Relaxed structures from a DFT study of these cases:
- an O vacancy with added Cl near the interface of amorphous SiO2 on amorphous InGaZnO4
- an O vacancy near the interface of amorphous SiO2 on amorphous InGaZnO4

They can include metastable forms and reference structures, such as a clean host or a free molecule. Learned potentials proposed many of the starting structures, and made any amorphous part.

A periodic cell (ClGa20In20O149Si35Zn20, charge +1), relaxed in r2SCAN:
245
Lattice="11 0 0 0 11 0 0 0 26.3236" pbc="T T T"
Si 9.393 10.068 0.043
O 4.792 10.282 0.062
O 7.7 9.982 0.189
O 9.903 0.533 0.3
O 6.799 1.891 0.417
Zn 8.95 2.098 0.396
Zn 0.531 5.772 0.495
O 1.615 7.468 0.523
O 4.709 3.736 0.59
Ga 6.325 0.148 0.702
O 2.174 2.49 0.703
O 2.154 10.407 0.826
O 9.631 6.036 0.895
In 5.482 5.793 0.96
O 6.706 7.477 1.122
O 10.113 9.066 1.122
In 8.735 7.591 1.771
O 9.181 3.258 1.921
Zn 3.039 3.868 1.935
Ga 0.966 8.736 1.878
O 1.131 4.741 2.138
In 1.923 1.002 2.186
O 6.043 10.81 2.472
O 4.295 5.413 2.667
Zn 4.595 9.403 2.651
Ga 10.751 3.613 2.766
O 2.735 8.47 2.842
Zn 7.879 2.527 3.033
O 10.973 7.505 3.063
O 6.035 2.829 3.159
O 0.75 10.257 3.164
O 0.489 2.031 3.327
O 3.199 2.514 3.414
O 3.522 10.928 3.368
O 8.201 8.642 3.463
O 7.011 5.584 3.656
Zn 3.673 6.991 3.735
Zn 7.508 10.375 3.72
Ga 5.535 4.485 3.778
Zn 0.812 5.915 3.813
O 8.585 0.985 4.019
In 5.053 1.207 3.991
Ga 2.258 9.845 4.174
O 10.317 4.564 4.347
O 5.142 8.274 4.254
Zn 6.847 7.433 4.458
In 10.648 0.627 4.649
In 9.896 8.184 4.736
O 2.378 6.199 4.934
Ga 2.553 2.194 5.14
In 8.373 5.031 5.222
O 6.344 10.947 5.27
O 4.765 4.644 5.431
O 1.716 0.559 5.456
O 7.194 3.319 5.64
O 8.372 7.061 5.622
O 2.623 9.035 5.738
O 10.178 9.919 5.749
O 4.272 1.83 5.901
O 1.762 3.61 6.009
Zn 5.244 9.304 6
In 7.861 1.39 6.053
O 0.14 7.095 6.113
Zn 10.809 3.692 6.186
Ga 3.091 4.932 6.239
O 9.986 1.894 6.284
Ga 1.911 7.498 6.448
Ga 5.649 3.631 6.811
O 9.424 4.864 7.056
O 6.125 7.909 7.119
In 2.181 10.503 7.32
O 3.092 6.41 7.414
O 4.357 10.154 7.542
Ga 4.633 0.98 7.622
Ga 10.142 6.485 7.576
Zn 10.451 9.486 7.625
O 6.252 1.903 7.703
O 3.947 3.949 7.738
O 6.509 4.988 7.798
Cl 8.161 10.777 7.986
Zn 5.137 6.47 8.121
O 1.446 8.569 8.12
O 9.293 8.013 8.218
Ga 7.508 8.326 8.164
O 2.935 1.278 8.338
Zn 10.61 1.699 8.258
O 0.427 10.968 8.404
Ga 2.661 3.077 8.682
Ga 7.937 4.189 8.703
O 0.389 5.87 8.767
O 9.33 2.981 8.893
O 0.884 3.151 8.908
In 2.125 6.924 9.421
O 4.276 7.562 9.536
Ga 6.747 1.352 9.582
Ga 10.581 4.344 9.655
O 5.082 0.574 9.777
O 6.919 8.851 9.822
In 4.817 9.495 9.834
O 8.827 5.338 9.853
O 6.863 3.167 9.983
Zn 0.949 9.73 10.065
O 3.434 3.084 10.436
Zn 5.196 3.931 10.695
O 2.848 10.086 10.738
O 3.144 5.698 10.76
O 6.046 5.76 10.76
O 10.304 10.391 10.828
O 7.72 0.655 10.963
In 3.148 1.094 10.971
O 1.274 8.046 11.098
In 8.403 9.593 11.122
O 0.351 4.924 11.303
Ga 7.832 5.873 11.323
Ga 4.589 6.695 11.377
Zn 2.185 4.224 11.516
O 9.809 2.561 11.556
Ga 10.586 0.923 11.845
O 8.841 7.36 11.788
O 1.295 1.627 11.932
In 7.819 2.597 11.957
O 4.734 8.491 12.061
O 5.695 2.559 12.27
In 0.069 6.888 12.328
O 7.658 4.609 12.684
Zn 10.576 3.886 12.752
In 2.647 8.902 12.766
O 3.593 1.158 13.049
O 7.579 9.494 13.037
O 4.487 5.656 13.136
O 9.902 0.068 13.402
O 2.128 6.864 13.423
Si 5.095 1.588 13.496
O 2.314 4.163 13.477
O 5.904 0.186 13.614
Ga 5.732 9.194 13.57
O 10.197 5.558 13.707
Zn 8.514 7.891 13.708
O 10.419 8.417 13.701
O 1.362 10.22 13.744
Si 3.023 5.588 13.928
Zn 7.873 0.199 13.968
In 1.885 2.024 14.001
In 5.984 4.312 13.985
O 8.2 2.101 14.129
Si 10.829 9.919 14.141
O 10.851 2.679 14.229
O 6.562 7.696 14.444
O 4.053 9.219 14.517
O 5.127 2.592 14.731
Si 9.463 2.574 15.068
Si 9.751 5.498 15.257
O 3.361 5.608 15.512
O 8.634 6.691 15.484
O 9.094 4.064 15.602
O 6.366 5.296 15.677
Si 6.971 6.749 15.705
O 10.376 10.068 15.709
O 2.149 2.034 15.974
Si 4.037 9.688 16.09
O 0.052 5.738 16.16
O 9.714 1.576 16.308
O 5.387 10.568 16.253
O 7.896 10.777 16.423
O 2.733 10.525 16.504
Si 9.507 0.018 16.681
Si 3.572 5.095 17.04
Si 2.468 1.009 17.145
O 4.391 3.724 17.082
O 6.632 7.456 17.108
O 4.188 8.461 17.114
Si 6.504 0.17 17.232
O 6.301 1.766 17.383
O 2.082 4.92 17.675
Si 0.585 5.523 17.659
Si 5.22 7.507 17.913
O 3.786 1.399 18.029
Si 4.961 2.511 17.954
O 4.432 6.108 17.977
O 1.242 0.935 18.195
O 9.902 10.745 18.211
O 0.593 7.004 18.317
O 10.563 4.558 18.468
O 6.476 10.502 18.706
Si 10.913 0.71 19.054
O 10.068 2.069 19.29
O 5.378 3.07 19.424
O 5.686 8.076 19.366
O 2.63 8.135 19.623
Si 10.336 3.587 19.738
Si 1.192 7.392 19.75
Si 5.872 9.608 19.908
O 3.137 3.972 20.433
O 4.361 10.001 20.362
O 0.297 0.043 20.464
O 0.196 8.404 20.523
O 0.663 3.54 20.646
O 1.405 6.043 20.603
Si 4.721 3.842 20.666
O 9.103 4.131 20.661
O 5.254 5.367 20.844
Si 3.356 8.853 20.889
Si 1.8 4.564 21.089
O 6.755 9.77 21.244
Si 0.635 9.741 21.34
O 2.203 9.608 21.734
O 4.068 7.679 21.773
O 4.995 3.023 22.035
Si 5.026 6.408 22.06
Si 8.847 3.957 22.245
O 6.501 6.945 22.402
O 7.578 3.01 22.524
O 1.954 4.67 22.693
O 10.843 9.834 22.724
O 8.916 8.024 22.783
Si 6.769 10.358 22.771
O 6.089 0.824 22.86
O 10.221 3.426 22.913
Si 6.142 2.421 22.989
O 8.566 5.39 23.019
O 8.347 10.593 23.105
Si 7.878 6.87 23.192
O 4.403 5.556 23.323
Si 9.445 9.448 23.377
O 6.099 9.364 23.835
Si 2.962 5.032 23.889
O 5.827 2.861 24.526
Si 10.632 3.429 24.481
O 2.404 6.312 24.736
O 0.785 2.333 24.76
O 3.026 3.672 24.79
O 7.617 6.919 24.805
O 9.692 9.328 24.962
O 3.023 0.894 25.125
O 10.963 4.902 25.111
O 2.882 9.059 25.077
O 9.164 3.164 25.178
Si 2.28 2.346 25.406
In 8.754 5.241 25.566
In 6.225 8.43 25.615
Si 2.811 7.546 25.709
Si 3.191 10.45 25.892
Si 6.004 3.207 26.091
O 4.362 7.254 26.192
O 6.938 4.541 26.312

A periodic cell (ClGa20In20O149Si35Zn20, charge +1), relaxed in r2SCAN:
245
Lattice="11 0 0 0 11 0 0 0 26.3236" pbc="T T T"
O 6.908 4.544 0.005
Si 9.359 10.072 0.083
O 4.765 10.282 0.078
O 7.665 9.973 0.19
O 9.842 0.537 0.403
O 6.759 1.889 0.414
Zn 8.895 2.115 0.463
Zn 0.478 5.778 0.539
O 1.578 7.465 0.522
O 4.673 3.743 0.584
Ga 6.302 0.148 0.722
O 2.159 2.495 0.712
O 2.115 10.409 0.82
O 9.575 6.037 0.947
In 5.439 5.797 0.952
O 6.651 7.491 1.147
O 10.055 9.042 1.156
In 8.658 7.59 1.828
Zn 3.029 3.864 1.944
Ga 0.941 8.722 1.883
O 9.122 3.24 2.023
In 1.901 0.999 2.184
O 1.093 4.723 2.162
O 6.059 10.802 2.493
O 4.298 5.406 2.686
Zn 4.616 9.391 2.667
Ga 10.724 3.588 2.805
O 2.737 8.455 2.831
O 10.982 7.479 3.081
O 0.738 10.238 3.15
Zn 7.86 2.47 3.173
O 6.009 2.83 3.159
O 3.515 10.929 3.338
O 0.469 2.008 3.352
O 3.156 2.525 3.423
O 8.185 8.602 3.58
Zn 3.682 6.994 3.748
Ga 5.548 4.491 3.793
O 7.005 5.622 3.759
Zn 0.825 5.893 3.828
Zn 7.457 10.343 3.82
In 5.03 1.209 4.016
O 8.569 0.931 4.144
Ga 2.259 9.835 4.15
O 5.142 8.266 4.276
O 10.341 4.53 4.419
In 10.639 0.557 4.652
Zn 6.838 7.421 4.665
In 9.928 8.139 4.764
O 2.397 6.158 4.942
Ga 2.52 2.187 5.139
In 8.402 4.992 5.253
O 6.268 10.958 5.29
O 1.719 0.534 5.418
O 4.738 4.611 5.446
O 7.193 3.321 5.589
O 2.618 9.008 5.709
O 8.464 6.994 5.75
O 10.397 9.812 5.795
O 4.213 1.856 5.909
Zn 5.186 9.354 5.995
O 0.165 6.96 6.103
In 7.911 1.47 6.207
O 1.794 3.564 6.164
Zn 10.836 3.625 6.22
O 10.081 1.84 6.274
Ga 3.099 4.932 6.275
Ga 1.911 7.482 6.437
Ga 5.595 3.578 6.778
O 6.145 7.871 7.006
O 9.411 4.724 7.196
In 2.082 10.478 7.275
O 3.138 6.429 7.408
O 6.125 1.897 7.598
Ga 10.143 6.412 7.552
O 4.279 10.14 7.551
Ga 4.534 0.971 7.666
Zn 10.445 9.369 7.701
Cl 8.083 10.5 7.742
O 6.464 4.944 7.785
O 3.903 3.936 7.862
Zn 5.141 6.536 8.063
Ga 7.508 8.249 8.121
O 1.436 8.542 8.081
O 2.788 1.254 8.271
Zn 10.371 1.581 8.294
O 9.29 7.875 8.306
O 8.504 2.26 8.396
O 0.352 10.918 8.45
Ga 2.423 3.019 8.569
Ga 7.926 4.057 8.609
O 0.577 3.128 8.829
O 0.49 5.93 8.753
Ga 6.87 1.475 9.388
In 2.238 6.985 9.423
O 4.305 7.641 9.509
O 5.11 0.659 9.667
Ga 10.775 4.534 9.749
O 6.913 8.836 9.767
In 4.846 9.579 9.791
O 8.952 4.971 9.875
O 6.692 3.268 9.963
Zn 4.967 4.207 9.995
Zn 0.974 9.782 10.116
O 3.254 3.067 10.305
O 3.407 5.613 10.617
O 6.187 5.921 10.597
O 7.688 0.675 10.839
O 2.882 10.136 10.75
O 10.31 10.405 10.867
In 3.214 1.14 11.005
In 8.384 9.645 11.019
O 1.348 8.049 11.079
Ga 7.905 5.804 11.263
O 9.769 2.574 11.41
O 0.523 4.969 11.373
Ga 4.74 6.737 11.372
Zn 2.364 4.271 11.566
O 8.938 7.274 11.697
Ga 10.587 0.964 11.856
O 1.304 1.635 11.948
In 7.734 2.591 11.866
O 4.773 8.523 12.047
O 5.691 2.497 12.35
In 0.139 6.924 12.365
O 7.684 4.583 12.636
Zn 10.498 3.889 12.67
In 2.71 8.948 12.767
O 7.608 9.487 12.937
O 3.602 1.099 13.091
O 4.556 5.718 13.112
O 9.923 0.091 13.414
O 2.189 6.883 13.39
O 2.438 4.183 13.495
Si 5.107 1.536 13.56
Zn 8.514 7.859 13.597
Ga 5.766 9.195 13.561
O 5.932 0.136 13.673
O 10.233 5.546 13.682
O 10.405 8.423 13.678
O 1.367 10.194 13.74
Zn 7.907 0.186 13.914
In 5.975 4.228 13.911
Si 3.105 5.635 13.93
In 1.898 2.054 13.998
O 8.209 2.099 14.058
O 10.843 2.688 14.139
Si 10.833 9.917 14.135
O 6.61 7.71 14.396
O 4.079 9.206 14.524
O 5.111 2.545 14.794
Si 9.467 2.564 15.005
Si 9.76 5.483 15.227
O 8.643 6.67 15.437
O 3.406 5.671 15.516
O 9.104 4.047 15.56
O 6.368 5.278 15.57
Si 6.982 6.724 15.645
O 10.372 10.046 15.701
O 2.099 2.038 15.976
O 0.048 5.727 16.149
Si 4.048 9.692 16.094
O 9.739 1.566 16.241
O 5.388 10.579 16.277
O 7.9 10.792 16.422
O 2.739 10.535 16.488
Si 9.512 0.02 16.658
Si 3.586 5.121 17.038
Si 2.463 1.015 17.138
O 4.393 3.745 17.072
O 6.629 7.421 17.052
O 4.198 8.467 17.121
Si 6.514 0.187 17.239
O 6.31 1.783 17.39
O 2.088 4.945 17.653
Si 0.583 5.529 17.65
Si 4.962 2.528 17.941
Si 5.244 7.508 17.896
O 3.785 1.418 18.006
O 4.447 6.115 17.992
O 1.255 0.929 18.207
O 9.907 10.763 18.19
O 0.58 7.012 18.304
O 10.575 4.563 18.476
O 6.494 10.524 18.716
Si 10.912 0.717 19.049
O 10.068 2.079 19.279
O 5.734 8.082 19.338
O 5.366 3.086 19.416
O 2.618 8.126 19.615
Si 10.337 3.591 19.744
Si 1.175 7.395 19.741
Si 5.883 9.612 19.901
O 4.361 9.986 20.334
O 3.131 3.997 20.43
O 0.274 0.048 20.464
O 0.184 8.409 20.516
O 1.374 6.042 20.593
O 0.659 3.531 20.659
Si 4.714 3.852 20.663
O 9.108 4.136 20.676
O 5.262 5.37 20.856
Si 3.348 8.851 20.874
Si 1.788 4.572 21.089
Si 0.623 9.744 21.336
O 6.745 9.775 21.251
O 2.196 9.614 21.715
O 4.063 7.68 21.76
O 4.979 3.022 22.028
Si 5.02 6.413 22.067
Si 8.835 3.969 22.26
O 6.49 6.958 22.422
O 7.561 3.027 22.528
O 1.938 4.683 22.692
O 10.839 9.832 22.726
O 8.91 8.035 22.829
Si 6.761 10.366 22.778
O 6.082 0.832 22.867
Si 6.126 2.431 22.99
O 10.195 3.433 22.951
O 8.551 5.402 23.034
O 8.339 10.602 23.113
Si 7.864 6.881 23.217
O 4.386 5.564 23.327
Si 9.444 9.468 23.4
O 6.086 9.373 23.842
Si 2.943 5.039 23.889
O 5.804 2.879 24.523
Si 10.6 3.432 24.52
O 2.376 6.318 24.731
O 0.758 2.337 24.787
O 3 3.676 24.789
O 7.592 6.925 24.83
O 9.707 9.386 24.985
O 3.004 0.899 25.132
O 10.928 4.909 25.148
O 2.856 9.062 25.081
O 9.142 3.161 25.233
Si 2.261 2.352 25.414
In 8.725 5.25 25.596
In 6.193 8.442 25.624
Si 2.777 7.548 25.708
Si 3.165 10.453 25.899
Si 5.974 3.209 26.093
O 4.329 7.256 26.19

A periodic cell (ClGa20In20O149Si35Zn20, charge +1), relaxed in HSE06:
245
Lattice="11 0 0 0 11 0 0 0 26.3236" pbc="T T T"
O 6.897 4.55 0
O 4.766 10.308 0.03
Si 9.348 10.066 0.052
O 7.658 9.969 0.185
O 9.83 0.532 0.331
O 6.75 1.893 0.415
Zn 8.899 2.115 0.418
Zn 0.461 5.798 0.532
O 1.581 7.48 0.525
O 4.674 3.75 0.573
Ga 6.29 0.147 0.704
O 2.155 2.49 0.701
O 2.144 10.428 0.822
In 5.424 5.796 0.938
O 9.558 6.058 0.94
O 6.659 7.469 1.102
O 10.051 9.056 1.135
In 8.649 7.622 1.788
Zn 3.019 3.857 1.938
Ga 0.94 8.726 1.89
O 9.128 3.216 1.996
In 1.904 1.003 2.181
O 1.072 4.722 2.154
O 6.039 10.8 2.475
O 4.301 5.408 2.678
Zn 4.596 9.403 2.694
Ga 10.715 3.58 2.793
O 2.728 8.465 2.841
Zn 7.847 2.468 3.132
O 10.98 7.494 3.083
O 0.736 10.247 3.134
O 5.997 2.819 3.191
O 0.453 1.996 3.33
O 3.136 2.514 3.411
O 3.502 10.935 3.363
O 8.18 8.613 3.539
O 6.992 5.593 3.75
Ga 5.529 4.484 3.799
Zn 0.809 5.891 3.817
Zn 3.663 6.994 3.752
Zn 7.451 10.36 3.8
In 5.019 1.202 4.024
O 8.555 0.95 4.141
Ga 2.236 9.843 4.155
O 5.133 8.261 4.28
O 10.312 4.527 4.399
In 10.623 0.566 4.641
Zn 6.837 7.412 4.585
In 9.906 8.136 4.746
O 2.376 6.164 4.948
Ga 2.503 2.176 5.128
In 8.392 4.999 5.244
O 6.265 10.963 5.277
O 1.688 0.533 5.418
O 4.717 4.603 5.449
O 7.185 3.346 5.624
O 8.44 6.996 5.697
O 2.569 9.016 5.713
O 10.342 9.82 5.755
O 4.187 1.835 5.893
Zn 5.216 9.357 6.003
O 1.77 3.572 6.106
O 0.144 6.988 6.111
In 7.902 1.493 6.197
Zn 10.818 3.63 6.198
O 10.063 1.845 6.261
Ga 3.073 4.922 6.272
Ga 1.895 7.483 6.444
Ga 5.579 3.594 6.79
O 6.144 7.888 7.04
O 9.399 4.746 7.186
In 2.067 10.478 7.273
O 3.116 6.423 7.409
O 4.263 10.144 7.541
Ga 4.512 0.974 7.648
O 6.094 1.906 7.592
Ga 10.139 6.42 7.557
Zn 10.427 9.381 7.659
Cl 8.063 10.523 7.73
O 3.858 3.922 7.843
O 6.424 4.939 7.826
Zn 5.114 6.556 8.05
Ga 7.5 8.278 8.143
O 1.437 8.547 8.094
O 2.772 1.247 8.253
Zn 10.361 1.586 8.28
O 9.274 7.886 8.278
O 8.481 2.267 8.375
O 0.334 10.91 8.436
Ga 2.421 2.999 8.598
Ga 7.911 4.057 8.607
O 0.576 3.136 8.826
O 0.48 5.946 8.762
Ga 6.843 1.486 9.374
In 2.235 6.99 9.428
O 4.295 7.651 9.521
O 5.096 0.653 9.659
Ga 10.777 4.542 9.744
O 6.908 8.877 9.778
In 4.822 9.588 9.764
O 8.951 4.948 9.873
O 6.692 3.265 9.97
Zn 4.978 4.21 10.013
Zn 0.964 9.767 10.12
O 3.254 3.044 10.319
O 3.42 5.61 10.606
O 6.196 5.929 10.621
O 7.678 0.696 10.814
O 2.882 10.138 10.759
O 10.305 10.407 10.882
In 3.219 1.129 11.045
In 8.365 9.703 11.017
O 1.35 8.029 11.093
Ga 7.913 5.781 11.27
O 9.777 2.54 11.444
O 0.523 4.957 11.37
Ga 4.743 6.737 11.375
Zn 2.372 4.281 11.565
O 8.956 7.229 11.713
Ga 10.605 0.944 11.899
In 7.745 2.574 11.866
O 1.319 1.609 11.989
O 4.757 8.504 12.074
O 5.714 2.476 12.356
In 0.131 6.909 12.371
O 7.683 4.555 12.632
Zn 10.514 3.868 12.678
In 2.712 8.913 12.783
O 7.603 9.486 12.92
O 3.621 1.118 13.113
O 4.561 5.697 13.113
O 9.938 0.057 13.44
O 2.2 6.861 13.392
O 2.45 4.174 13.495
Si 5.133 1.534 13.571
Zn 8.515 7.856 13.581
Ga 5.768 9.187 13.567
O 5.941 0.127 13.691
O 10.254 5.521 13.693
O 10.406 8.396 13.694
O 1.373 10.137 13.757
In 5.992 4.227 13.909
Si 3.117 5.621 13.934
Zn 7.915 0.167 13.954
In 1.922 2.073 14.02
O 8.24 2.077 14.06
O 10.864 2.67 14.152
Si 10.842 9.881 14.157
O 6.642 7.729 14.422
O 4.094 9.203 14.538
O 5.151 2.55 14.793
Si 9.489 2.543 15.011
Si 9.775 5.461 15.234
O 8.66 6.644 15.441
O 3.414 5.653 15.518
O 9.127 4.024 15.567
O 6.377 5.286 15.553
Si 7.009 6.718 15.652
O 10.372 10.015 15.719
O 2.112 1.998 15.987
Si 4.069 9.679 16.105
O 9.76 1.541 16.242
O 0.057 5.714 16.156
O 5.399 10.576 16.293
O 7.908 10.795 16.435
O 2.76 10.508 16.515
Si 9.523 0.003 16.669
Si 3.596 5.116 17.041
O 4.39 3.734 17.082
O 6.663 7.396 17.068
O 4.236 8.448 17.117
Si 2.476 0.987 17.154
Si 6.523 0.185 17.254
O 6.311 1.777 17.412
O 2.101 4.957 17.657
Si 0.591 5.525 17.655
Si 5.273 7.491 17.897
O 3.79 1.407 18.019
Si 4.96 2.52 17.953
O 4.468 6.105 17.986
O 1.27 0.894 18.222
O 9.916 10.749 18.2
O 0.571 7.005 18.31
O 10.59 4.551 18.475
O 6.507 10.516 18.723
Si 10.923 0.699 19.057
O 10.092 2.067 19.271
O 5.752 8.074 19.337
O 5.353 3.081 19.426
O 2.609 8.126 19.608
Si 10.344 3.579 19.738
Si 1.173 7.39 19.741
Si 5.889 9.602 19.899
O 4.365 9.97 20.321
O 0.27 0.036 20.476
O 3.124 3.982 20.463
O 0.187 8.4 20.522
O 1.383 6.038 20.586
O 0.653 3.535 20.667
Si 4.707 3.84 20.677
O 9.099 4.108 20.652
O 5.252 5.358 20.86
Si 3.346 8.845 20.862
Si 1.78 4.572 21.099
O 6.742 9.777 21.248
Si 0.628 9.733 21.34
O 4.056 7.673 21.744
O 2.202 9.611 21.707
O 4.987 3.01 22.033
Si 5.007 6.408 22.06
Si 8.829 3.964 22.236
O 6.471 6.955 22.419
O 7.565 3.017 22.521
O 1.914 4.704 22.7
O 10.849 9.808 22.732
O 8.899 8.028 22.795
Si 6.774 10.364 22.771
O 6.097 0.827 22.876
O 10.189 3.445 22.936
Si 6.136 2.424 22.992
O 8.54 5.403 22.977
O 8.355 10.596 23.087
Si 7.86 6.871 23.185
O 4.364 5.569 23.318
Si 9.442 9.449 23.38
O 6.113 9.371 23.837
Si 2.927 5.05 23.89
O 5.815 2.876 24.521
Si 10.588 3.465 24.503
O 2.375 6.325 24.743
O 0.741 2.371 24.787
O 2.987 3.685 24.783
O 7.599 6.91 24.798
O 9.674 9.349 24.967
O 2.973 0.907 25.108
O 10.902 4.939 25.133
O 2.846 9.073 25.08
O 9.132 3.197 25.212
Si 2.244 2.36 25.404
In 8.711 5.263 25.601
In 6.2 8.431 25.601
Si 2.774 7.563 25.709
Si 3.164 10.47 25.882
Si 5.974 3.213 26.089
O 4.327 7.268 26.185
